Relaxed surfaces of BaSi (Cmcm)

Miller indices refer to the conventional cell with roughly a = 5.0 Å, b = 11.9 Å, c = 4.1 Å. A slab's termination, or an adsorbate's site, needn't be the most stable one. Unless it was free, the lattice is the bulk crystal's, which may come from another functional.

A (010) slab (4 Ba and 4 Si atoms), relaxed in r2SCAN+rVV10:
8
Lattice="4.1228 0 0 0 5.0416 0 0 0 25.1376" pbc="T T F"
Ba 1.031 0 7.902
Si 3.092 2.521 8.895
Si 1.031 2.521 10.272
Ba 3.092 0 11.262
Ba 1.031 2.521 13.876
Si 3.092 0 14.865
Si 1.031 0 16.242
Ba 3.092 2.521 17.236

A (010) slab with Ba4 beyond the crystal's formula (12 Ba and 8 Si atoms), relaxed in r2SCAN+rVV10:
20
Lattice="4.1228 0 0 0 10.0833 0 0 0 31.118" pbc="T T F"
Ba 1.031 0.168 7.879
Ba 1.031 4.874 7.879
Si 3.092 2.521 8.938
Si 1.031 2.521 10.303
Ba 3.092 0.032 11.315
Ba 3.092 5.009 11.315
Ba 1.031 2.521 13.881
Ba 1.031 7.562 13.922
Si 3.092 0.006 14.855
Si 3.092 5.035 14.855
Si 1.031 0.006 16.263
Si 1.031 5.035 16.263
Ba 3.092 2.521 17.237
Ba 3.092 7.562 17.196
Ba 1.031 0.032 19.803
Ba 1.031 5.009 19.803
Si 3.092 2.521 20.815
Si 1.031 2.521 22.18
Ba 3.092 0.168 23.239
Ba 3.092 4.874 23.239
